Relaxed surfaces of SnS2Cl2 (P21/c)

Miller indices refer to the conventional cell with roughly a = 6.8 Å, b = 6.2 Å, c = 6.2 Å, beta = 109.7°. A slab's termination, or an adsorbate's site, needn't be the most stable one. Unless it was free, the lattice is the bulk crystal's, which may come from another functional.

A (100) slab (8 Cl, 8 S and 4 Sn atoms), relaxed in r2SCAN+rVV10:
20
Lattice="5.9652 0 0 0 5.9691 0 0 0 25.3212" pbc="T T F"
Cl 2.516 0.396 7.063
Cl 0.467 3.38 7.063
S 5.445 0.397 8.603
S 3.503 3.382 8.603
Sn 2.984 0.893 9.337
Sn 5.964 3.878 9.337
S 0.524 1.392 10.077
S 2.459 4.376 10.077
Cl 3.46 1.401 11.607
Cl 5.487 4.385 11.607
Cl 0.478 1.281 13.714
Cl 2.505 4.266 13.714
S 3.507 1.29 15.245
S 5.441 4.275 15.245
Sn 0.001 1.789 15.984
Sn 2.981 4.773 15.984
S 2.463 2.285 16.718
S 0.52 5.27 16.718
Cl 5.499 2.286 18.258
Cl 3.449 5.271 18.258

A (20-1) slab (16 Cl, 16 S and 8 Sn atoms), relaxed in r2SCAN+rVV10:
40
Lattice="5.9652 0 0 0 11.825 0 0 0 29.0324" pbc="T T F"
Cl 3.338 8.28 6.723
S 0.498 8.644 8.425
Cl 5.455 5.263 8.688
Sn 3.072 9.38 8.772
S 5.369 10.259 9.055
Cl 2.359 11.53 9.374
S 2.47 6.057 9.988
Sn 0.039 6.935 10.299
Cl 3.483 2.717 10.37
S 3.49 7.715 10.683
S 0.546 3.562 11.652
Sn 3.012 4.379 11.994
Cl 0.487 8.528 12.015
Cl 5.517 0.198 12.052
S 5.465 5.216 12.304
S 2.484 1.048 13.344
Cl 2.532 6.062 13.591
Sn 0.023 1.884 13.656
Cl 3.488 9.544 13.766
S 3.527 2.707 13.992
S 0.545 10.398 15.041
Cl 0.506 3.561 15.266
Cl 5.514 7.043 15.441
Sn 3.005 11.222 15.377
S 5.467 0.232 15.688
S 2.482 7.89 16.728
Cl 2.534 1.082 16.981
Cl 3.47 4.577 17.018
Sn 0.029 8.727 17.039
S 3.529 9.543 17.38
S 0.507 5.39 18.349
Sn 3.021 6.17 18.734
Cl 0.501 10.389 18.663
S 5.453 7.048 19.045
Cl 5.342 1.575 19.659
S 2.386 2.846 19.978
Sn 0.09 3.725 20.261
Cl 2.473 7.843 20.345
S 3.481 4.462 20.608
Cl 0.356 4.825 22.309

A (101) slab (12 Cl, 12 S and 6 Sn atoms), relaxed in r2SCAN+rVV10:
30
Lattice="5.9652 0 0 0 10.3833 0 0 0 27.8111" pbc="T T F"
Cl 0.577 8.898 6.98
S 3.546 9.278 8.242
Cl 2.529 2.33 8.941
Sn 5.832 9.31 9.181
S 2.443 9.245 9.971
S 5.457 1.298 10.126
Cl 0.468 4.538 10.867
Sn 2.946 1.176 10.991
Cl 5.527 7.917 11.03
S 0.512 1.121 11.915
S 3.492 3.594 12.051
Cl 2.494 6.891 12.789
Sn 5.937 3.523 12.954
Cl 3.502 0.161 13.079
S 2.444 3.433 13.82
S 5.427 5.918 13.991
Cl 0.519 9.189 14.732
Sn 2.954 5.827 14.857
Cl 5.476 2.46 15.022
S 0.509 5.756 15.76
S 3.495 8.229 15.896
Cl 2.545 1.434 16.781
Sn 5.929 8.174 16.82
Cl 3.451 4.812 16.944
S 2.475 8.052 17.686
S 5.426 0.105 17.84
Sn 2.849 0.04 18.63
Cl 5.512 7.021 18.87
S 0.563 0.072 19.569
Cl 3.56 0.452 20.831

A (100) slab (12 Cl, 12 S and 6 Sn atoms), relaxed in r2SCAN+rVV10 with the first 10 atoms held:
30
Lattice="5.9652 0 0 0 5.9691 0 0 0 31.8674" pbc="T T F"
Cl 0.478 1.285 13.686
Cl 2.504 4.27 13.686
S 3.508 1.287 15.209
S 5.439 4.271 15.209
Sn 0 1.788 15.934
Sn 2.983 4.773 15.934
S 2.457 2.289 16.658
S 0.526 5.274 16.658
Cl 5.487 2.291 18.181
Cl 3.461 5.275 18.181
Cl 2.516 0.396 7.063
Cl 0.467 3.38 7.063
S 5.445 0.397 8.603
S 3.503 3.382 8.603
Sn 2.984 0.893 9.337
Sn 5.964 3.878 9.337
S 0.524 1.392 10.077
S 2.459 4.376 10.077
Cl 3.46 1.401 11.607
Cl 5.487 4.385 11.607
Cl 2.505 2.175 20.261
Cl 0.478 5.16 20.261
S 5.441 2.184 21.791
S 3.507 5.169 21.791
Sn 2.981 2.683 22.53
Sn 0.001 5.667 22.53
S 2.463 0.194 23.264
S 0.52 3.179 23.264
Cl 5.499 0.196 24.804
Cl 3.449 3.18 24.804
